Relaxed surfaces of Be3Cu (P-4m2)

Miller indices refer to the conventional cell with roughly a = 4.2 Å, c = 5.9 Å. A slab's termination, or an adsorbate's site, needn't be the most stable one. Unless it was free, the lattice is the bulk crystal's, which may come from another functional.

A (101) slab with Cl added as an adsorbate (54 Be, 1 Cl and 18 Cu atoms), relaxed in r2SCAN with the first 36 atoms held:
73
Lattice="-8.3734 0 0 -4.1867 -7.256 0 0 0 23.1178" pbc="T T F"
Cu -10.467 -3.63 6.03
Cu -6.28 -3.63 6.03
Be -8.373 -0.034 6.141
Be -4.187 -0.034 6.141
Be -8.373 -4.845 6.154
Be -4.187 -4.845 6.154
Be -6.28 -1.218 6.177
Be -2.093 -1.218 6.177
Cu -10.467 -6.123 6.668
Cu -6.28 -6.123 6.668
Cu -8.373 -2.354 6.776
Cu -4.187 -2.354 6.776
Be -8.373 -6.041 7.934
Be -4.187 -6.041 7.934
Be -9.413 -4.236 7.936
Be -7.334 -4.236 7.936
Be -5.226 -4.236 7.936
Be -3.147 -4.236 7.936
Be -6.28 -2.413 7.961
Be -2.093 -2.413 7.961
Be -7.32 -0.609 7.962
Be -5.24 -0.609 7.962
Be -3.133 -0.609 7.962
Be -1.054 -0.609 7.962
Cu -10.467 -6.044 9.239
Cu -6.28 -6.044 9.239
Be -8.373 -2.416 9.239
Be -4.187 -2.416 9.239
Be -8.373 -7.251 9.669
Be -4.187 -7.251 9.669
Be -6.28 -3.628 9.666
Be -2.093 -3.628 9.666
Cu -8.373 -4.786 10.128
Cu -4.187 -4.786 10.128
Cu -6.28 -1.253 10.061
Cu -2.093 -1.253 10.061
Be -11.515 -6.645 11.383
Be -9.418 -6.645 11.383
Be -7.326 -6.649 11.375
Be -5.234 -6.649 11.375
Be -10.467 -4.832 11.38
Be -6.28 -4.834 11.36
Be -9.423 -3.017 11.372
Be -7.326 -3.018 11.362
Be -5.234 -3.018 11.362
Be -3.137 -3.017 11.372
Be -8.378 -1.202 11.374
Be -4.182 -1.202 11.374
Be -8.374 -4.837 12.643
Be -4.186 -4.837 12.643
Cu -6.28 -1.203 12.605
Cu -2.093 -1.203 12.713
Be -10.467 -6.047 13.112
Be -6.28 -6.04 13.088
Be -8.37 -2.409 13.087
Be -4.19 -2.409 13.087
Cu -8.375 -7.202 13.548
Cu -4.185 -7.202 13.548
Cu -10.467 -3.662 13.51
Cu -6.28 -3.66 13.471
Be -7.347 -5.388 14.734
Be -5.213 -5.388 14.734
Be -8.344 -3.661 14.721
Be -4.216 -3.661 14.721
Be -7.279 -1.81 14.73
Be -5.281 -1.81 14.73
Be -6.28 -7.211 14.769
Be -9.385 -5.41 14.773
Be -3.175 -5.41 14.773
Be -9.388 -1.829 14.759
Be -3.172 -1.829 14.759
Be -6.28 -0.031 14.781
Cl -2.092 -1.224 16.406

A (101) slab with Cl added as an adsorbate (54 Be, 1 Cl and 18 Cu atoms), relaxed in r2SCAN with the first 36 atoms held:
73
Lattice="-8.3734 0 0 -4.1867 -7.256 0 0 0 23.1178" pbc="T T F"
Cu -10.467 -3.63 6.03
Cu -6.28 -3.63 6.03
Be -8.373 -0.034 6.141
Be -4.187 -0.034 6.141
Be -8.373 -4.845 6.154
Be -4.187 -4.845 6.154
Be -6.28 -1.218 6.177
Be -2.093 -1.218 6.177
Cu -10.467 -6.123 6.668
Cu -6.28 -6.123 6.668
Cu -8.373 -2.354 6.776
Cu -4.187 -2.354 6.776
Be -8.373 -6.041 7.934
Be -4.187 -6.041 7.934
Be -9.413 -4.236 7.936
Be -7.334 -4.236 7.936
Be -5.226 -4.236 7.936
Be -3.147 -4.236 7.936
Be -6.28 -2.413 7.961
Be -2.093 -2.413 7.961
Be -7.32 -0.609 7.962
Be -5.24 -0.609 7.962
Be -3.133 -0.609 7.962
Be -1.054 -0.609 7.962
Cu -10.467 -6.044 9.239
Cu -6.28 -6.044 9.239
Be -8.373 -2.416 9.239
Be -4.187 -2.416 9.239
Be -8.373 -7.251 9.669
Be -4.187 -7.251 9.669
Be -6.28 -3.628 9.666
Be -2.093 -3.628 9.666
Cu -8.373 -4.786 10.128
Cu -4.187 -4.786 10.128
Cu -6.28 -1.253 10.061
Cu -2.093 -1.253 10.061
Be -11.51 -6.64 11.393
Be -9.423 -6.64 11.393
Be -7.334 -6.643 11.38
Be -5.226 -6.643 11.38
Be -10.467 -4.836 11.395
Be -6.28 -4.835 11.358
Be -9.422 -3.021 11.377
Be -7.328 -3.014 11.359
Be -5.232 -3.014 11.359
Be -3.138 -3.021 11.377
Be -8.371 -1.196 11.382
Be -4.189 -1.196 11.382
Be -8.36 -4.822 12.628
Be -4.2 -4.822 12.628
Cu -6.28 -1.212 12.609
Cu -2.093 -1.204 12.646
Be -6.28 -6.048 13.085
Be -8.375 -2.41 13.084
Be -4.185 -2.41 13.084
Be -10.467 -6.044 13.174
Cu -10.467 -3.674 13.537
Cu -6.28 -3.662 13.469
Cu -8.389 -7.196 13.572
Cu -4.171 -7.196 13.572
Be -7.341 -5.399 14.721
Be -5.219 -5.399 14.721
Be -8.352 -3.646 14.719
Be -4.208 -3.646 14.719
Be -7.293 -1.81 14.724
Be -5.267 -1.81 14.724
Be -3.12 -1.796 14.779
Be -1.066 -1.796 14.779
Be -2.093 -0.016 14.783
Be -9.378 -5.404 14.901
Be -3.182 -5.404 14.901
Be -6.28 -0.039 14.91
Cl -10.467 -6.022 16.589

A (101) slab with Cl added as an adsorbate (54 Be, 1 Cl and 18 Cu atoms), relaxed in r2SCAN with the first 36 atoms held:
73
Lattice="-8.3734 0 0 -4.1867 -7.256 0 0 0 23.1178" pbc="T T F"
Be -9.389 -5.41 5.866
Be -7.357 -5.41 5.866
Be -5.203 -5.41 5.866
Be -3.171 -5.41 5.866
Be -8.373 -3.653 5.871
Be -4.187 -3.653 5.871
Be -7.296 -1.789 5.859
Be -5.265 -1.789 5.859
Be -3.109 -1.789 5.859
Be -1.078 -1.789 5.859
Be -6.28 -0.025 5.851
Be -2.093 -0.025 5.851
Cu -8.373 -7.203 7.074
Cu -4.187 -7.203 7.074
Cu -10.467 -3.659 7.111
Cu -6.28 -3.659 7.111
Be -10.467 -6.047 7.514
Be -6.28 -6.047 7.514
Be -8.373 -2.404 7.512
Be -4.187 -2.404 7.512
Be -8.373 -4.83 7.969
Be -4.187 -4.83 7.969
Cu -6.28 -1.201 8.008
Cu -2.093 -1.201 8.008
Be -11.514 -6.649 9.243
Be -9.42 -6.649 9.243
Be -7.327 -6.649 9.243
Be -5.233 -6.649 9.243
Be -10.467 -4.834 9.244
Be -6.28 -4.834 9.244
Be -9.422 -3.016 9.239
Be -7.325 -3.016 9.239
Be -5.235 -3.016 9.239
Be -3.138 -3.016 9.239
Be -8.373 -1.202 9.24
Be -4.187 -1.202 9.24
Cu -8.374 -4.784 10.474
Cu -4.177 -4.798 10.468
Cu -2.093 -1.257 10.586
Cu -6.285 -1.248 10.558
Be -6.282 -3.637 10.944
Be -0.018 0 10.945
Be -8.37 -7.232 10.971
Be -10.462 -3.624 10.959
Cu -6.279 -6.046 11.312
Be -4.177 -2.422 11.32
Cu -10.453 -6.043 11.359
Be -8.38 -2.42 11.364
Be -4.17 -6.041 12.644
Be -7.326 -4.24 12.648
Be -5.221 -4.245 12.627
Be -6.283 -2.419 12.627
Be -7.31 -0.614 12.619
Be -3.139 -4.25 12.662
Be -9.406 -4.249 12.658
Be -2.094 -2.42 12.699
Be -5.225 -0.616 12.704
Be -3.13 -0.606 12.685
Be -1.048 -0.597 12.706
Be -8.354 -6.055 12.756
Cu -4.206 -2.428 13.732
Cu -6.227 -6.058 13.841
Cu -8.372 -2.36 13.85
Cu -10.461 -6.139 13.959
Be -4.196 -4.855 14.439
Be -8.359 -4.755 14.449
Be -6.337 -1.252 14.419
Be -12.479 -7.248 14.451
Be -2.088 -1.222 14.532
Cu -10.469 -3.681 14.57
Cu -6.271 -3.627 14.565
Be -4.171 -0.059 14.592
Cl -3.116 -0.679 16.243

A (101) slab with Cl added as an adsorbate (54 Be, 1 Cl and 18 Cu atoms), relaxed in r2SCAN with the first 36 atoms held:
73
Lattice="-8.3734 0 0 -4.1867 -7.256 0 0 0 23.1178" pbc="T T F"
Be -9.389 -5.41 5.866
Be -7.357 -5.41 5.866
Be -5.203 -5.41 5.866
Be -3.171 -5.41 5.866
Be -8.373 -3.653 5.871
Be -4.187 -3.653 5.871
Be -7.296 -1.789 5.859
Be -5.265 -1.789 5.859
Be -3.109 -1.789 5.859
Be -1.078 -1.789 5.859
Be -6.28 -0.025 5.851
Be -2.093 -0.025 5.851
Cu -8.373 -7.203 7.074
Cu -4.187 -7.203 7.074
Cu -10.467 -3.659 7.111
Cu -6.28 -3.659 7.111
Be -10.467 -6.047 7.514
Be -6.28 -6.047 7.514
Be -8.373 -2.404 7.512
Be -4.187 -2.404 7.512
Be -8.373 -4.83 7.969
Be -4.187 -4.83 7.969
Cu -6.28 -1.201 8.008
Cu -2.093 -1.201 8.008
Be -11.514 -6.649 9.243
Be -9.42 -6.649 9.243
Be -7.327 -6.649 9.243
Be -5.233 -6.649 9.243
Be -10.467 -4.834 9.244
Be -6.28 -4.834 9.244
Be -9.422 -3.016 9.239
Be -7.325 -3.016 9.239
Be -5.235 -3.016 9.239
Be -3.138 -3.016 9.239
Be -8.373 -1.202 9.24
Be -4.187 -1.202 9.24
Cu -8.373 -4.792 10.482
Cu -4.187 -4.784 10.502
Cu -6.288 -1.255 10.558
Cu -2.086 -1.255 10.558
Be -8.373 -7.237 10.929
Be -4.187 -7.212 10.951
Be -10.468 -3.647 10.969
Be -6.279 -3.647 10.969
Cu -10.473 -6.035 11.336
Cu -6.274 -6.035 11.336
Be -4.187 -2.436 11.332
Be -8.373 -2.437 11.385
Be -8.373 -6.038 12.639
Be -7.316 -0.612 12.627
Be -5.246 -0.598 12.605
Be -3.127 -0.598 12.605
Be -1.057 -0.612 12.627
Be -4.187 -6.052 12.739
Be -9.42 -4.234 12.713
Be -7.326 -4.234 12.713
Be -5.226 -4.238 12.713
Be -3.147 -4.238 12.713
Be -6.276 -2.419 12.675
Be -2.097 -2.419 12.675
Cu -4.187 -2.309 13.751
Cu -10.44 -6.135 13.903
Cu -6.307 -6.135 13.903
Cu -8.373 -2.353 13.856
Be -6.265 -1.182 14.422
Be -2.109 -1.182 14.422
Be -4.187 -0.029 14.444
Be -8.373 -4.898 14.463
Be -8.373 -0.119 14.459
Be -4.187 -4.898 14.578
Cu -6.279 -3.618 14.623
Cu -2.094 -3.618 14.623
Cl -4.187 -4.213 16.407

A (101) slab with OH added as an adsorbate (54 Be, 18 Cu, 1 H and 1 O atoms), relaxed in r2SCAN with the first 36 atoms held:
74
Lattice="-8.3734 0 0 -4.1867 -7.256 0 0 0 23.1178" pbc="T T F"
Cu -10.467 -3.63 6.03
Cu -6.28 -3.63 6.03
Be -8.373 -0.034 6.141
Be -4.187 -0.034 6.141
Be -8.373 -4.845 6.154
Be -4.187 -4.845 6.154
Be -6.28 -1.218 6.177
Be -2.093 -1.218 6.177
Cu -10.467 -6.123 6.668
Cu -6.28 -6.123 6.668
Cu -8.373 -2.354 6.776
Cu -4.187 -2.354 6.776
Be -8.373 -6.041 7.934
Be -4.187 -6.041 7.934
Be -9.413 -4.236 7.936
Be -7.334 -4.236 7.936
Be -5.226 -4.236 7.936
Be -3.147 -4.236 7.936
Be -6.28 -2.413 7.961
Be -2.093 -2.413 7.961
Be -7.32 -0.609 7.962
Be -5.24 -0.609 7.962
Be -3.133 -0.609 7.962
Be -1.054 -0.609 7.962
Cu -10.467 -6.044 9.239
Cu -6.28 -6.044 9.239
Be -8.373 -2.416 9.239
Be -4.187 -2.416 9.239
Be -8.373 -7.251 9.669
Be -4.187 -7.251 9.669
Be -6.28 -3.628 9.666
Be -2.093 -3.628 9.666
Cu -8.373 -4.786 10.128
Cu -4.187 -4.786 10.128
Cu -6.28 -1.253 10.061
Cu -2.093 -1.253 10.061
Be -11.514 -6.646 11.373
Be -9.42 -6.646 11.373
Be -7.329 -6.645 11.382
Be -5.231 -6.645 11.382
Be -10.467 -4.832 11.37
Be -6.28 -4.832 11.378
Be -9.421 -3.018 11.37
Be -7.327 -3.018 11.368
Be -5.234 -3.018 11.368
Be -3.14 -3.017 11.369
Be -8.371 -1.202 11.373
Be -4.189 -1.202 11.373
Cu -2.093 -1.202 12.617
Be -8.373 -4.835 12.656
Be -4.187 -4.835 12.656
Cu -6.28 -1.201 12.695
Be -10.467 -6.057 13.093
Be -6.28 -6.045 13.112
Be -8.36 -2.4 13.091
Be -4.2 -2.4 13.091
Cu -8.371 -7.2 13.536
Cu -4.19 -7.201 13.536
Cu -10.467 -3.661 13.482
Cu -6.28 -3.665 13.497
Be -8.406 -3.656 14.742
Be -4.154 -3.656 14.742
Be -3.095 -1.817 14.75
Be -1.092 -1.818 14.75
Be -10.467 -7.2 14.796
Be -9.405 -5.385 14.754
Be -7.363 -5.409 14.777
Be -5.197 -5.409 14.777
Be -3.156 -5.386 14.754
Be -7.37 -1.833 14.788
Be -5.19 -1.833 14.788
Be -2.093 -0.034 14.782
O -6.28 -1.213 15.828
H -6.279 -1.225 16.789

A (101) slab with OH added as an adsorbate (54 Be, 18 Cu, 1 H and 1 O atoms), relaxed in r2SCAN with the first 36 atoms held:
74
Lattice="-8.3734 0 0 -4.1867 -7.256 0 0 0 23.1178" pbc="T T F"
Cu -10.467 -3.63 6.03
Cu -6.28 -3.63 6.03
Be -8.373 -0.034 6.141
Be -4.187 -0.034 6.141
Be -8.373 -4.845 6.154
Be -4.187 -4.845 6.154
Be -6.28 -1.218 6.177
Be -2.093 -1.218 6.177
Cu -10.467 -6.123 6.668
Cu -6.28 -6.123 6.668
Cu -8.373 -2.354 6.776
Cu -4.187 -2.354 6.776
Be -8.373 -6.041 7.934
Be -4.187 -6.041 7.934
Be -9.413 -4.236 7.936
Be -7.334 -4.236 7.936
Be -5.226 -4.236 7.936
Be -3.147 -4.236 7.936
Be -6.28 -2.413 7.961
Be -2.093 -2.413 7.961
Be -7.32 -0.609 7.962
Be -5.24 -0.609 7.962
Be -3.133 -0.609 7.962
Be -1.054 -0.609 7.962
Cu -10.467 -6.044 9.239
Cu -6.28 -6.044 9.239
Be -8.373 -2.416 9.239
Be -4.187 -2.416 9.239
Be -8.373 -7.251 9.669
Be -4.187 -7.251 9.669
Be -6.28 -3.628 9.666
Be -2.093 -3.628 9.666
Cu -8.373 -4.786 10.128
Cu -4.187 -4.786 10.128
Cu -6.28 -1.253 10.061
Cu -2.093 -1.253 10.061
Be -11.511 -6.641 11.384
Be -9.423 -6.641 11.384
Be -7.333 -6.643 11.384
Be -5.227 -6.643 11.384
Be -10.467 -4.836 11.385
Be -6.28 -4.834 11.361
Be -9.421 -3.02 11.38
Be -7.328 -3.014 11.36
Be -5.232 -3.014 11.36
Be -3.139 -3.02 11.38
Be -8.371 -1.196 11.388
Be -4.189 -1.196 11.388
Be -8.362 -4.823 12.639
Be -4.198 -4.823 12.639
Cu -6.28 -1.213 12.62
Cu -2.093 -1.205 12.653
Be -10.467 -6.04 13.143
Be -6.28 -6.042 13.096
Be -8.37 -2.415 13.095
Be -4.19 -2.415 13.095
Cu -10.467 -3.676 13.531
Cu -6.28 -3.664 13.476
Cu -8.389 -7.196 13.567
Cu -4.171 -7.196 13.567
Be -7.342 -5.403 14.75
Be -5.218 -5.403 14.749
Be -8.353 -3.646 14.748
Be -4.207 -3.646 14.748
Be -7.295 -1.808 14.75
Be -5.265 -1.808 14.75
Be -3.122 -1.797 14.793
Be -1.065 -1.797 14.793
Be -2.093 -0.017 14.796
Be -9.378 -5.405 14.92
Be -3.182 -5.405 14.92
Be -6.28 -0.038 14.927
O -10.467 -6.03 15.991
H -10.467 -6.028 16.952

A (101) slab (54 Be and 18 Cu atoms), relaxed in r2SCAN with the first 36 atoms held:
72
Lattice="-8.3734 0 0 -4.1867 -7.256 0 0 0 23.1178" pbc="T T F"
Cu -10.467 -3.63 6.03
Cu -6.28 -3.63 6.03
Be -8.373 -0.034 6.141
Be -4.187 -0.034 6.141
Be -8.373 -4.845 6.154
Be -4.187 -4.845 6.154
Be -6.28 -1.218 6.177
Be -2.093 -1.218 6.177
Cu -10.467 -6.123 6.668
Cu -6.28 -6.123 6.668
Cu -8.373 -2.354 6.776
Cu -4.187 -2.354 6.776
Be -8.373 -6.041 7.934
Be -4.187 -6.041 7.934
Be -9.413 -4.236 7.936
Be -7.334 -4.236 7.936
Be -5.226 -4.236 7.936
Be -3.147 -4.236 7.936
Be -6.28 -2.413 7.961
Be -2.093 -2.413 7.961
Be -7.32 -0.609 7.962
Be -5.24 -0.609 7.962
Be -3.133 -0.609 7.962
Be -1.054 -0.609 7.962
Cu -10.467 -6.044 9.239
Cu -6.28 -6.044 9.239
Be -8.373 -2.416 9.239
Be -4.187 -2.416 9.239
Be -8.373 -7.251 9.669
Be -4.187 -7.251 9.669
Be -6.28 -3.628 9.666
Be -2.093 -3.628 9.666
Cu -8.373 -4.786 10.128
Cu -4.187 -4.786 10.128
Cu -6.28 -1.253 10.061
Cu -2.093 -1.253 10.061
Be -11.513 -6.645 11.374
Be -9.421 -6.645 11.374
Be -7.326 -6.646 11.374
Be -5.234 -6.646 11.374
Be -10.467 -4.833 11.373
Be -6.28 -4.834 11.37
Be -9.421 -3.018 11.372
Be -7.326 -3.018 11.374
Be -5.234 -3.018 11.374
Be -3.139 -3.018 11.372
Be -8.373 -1.203 11.378
Be -4.188 -1.203 11.378
Cu -6.28 -1.203 12.618
Cu -2.093 -1.204 12.617
Be -8.373 -4.83 12.651
Be -4.187 -4.83 12.651
Be -10.467 -6.047 13.104
Be -6.28 -6.046 13.103
Be -8.376 -2.406 13.104
Be -4.184 -2.406 13.104
Cu -8.374 -7.207 13.534
Cu -4.186 -7.207 13.534
Cu -10.467 -3.661 13.496
Cu -6.28 -3.658 13.496
Be -9.389 -5.412 14.759
Be -7.358 -5.412 14.756
Be -5.202 -5.412 14.756
Be -3.171 -5.412 14.759
Be -8.369 -3.654 14.755
Be -4.191 -3.654 14.755
Be -7.298 -1.791 14.768
Be -5.263 -1.792 14.767
Be -3.112 -1.793 14.769
Be -1.075 -1.794 14.769
Be -6.28 -0.026 14.771
Be -2.093 -0.03 14.765
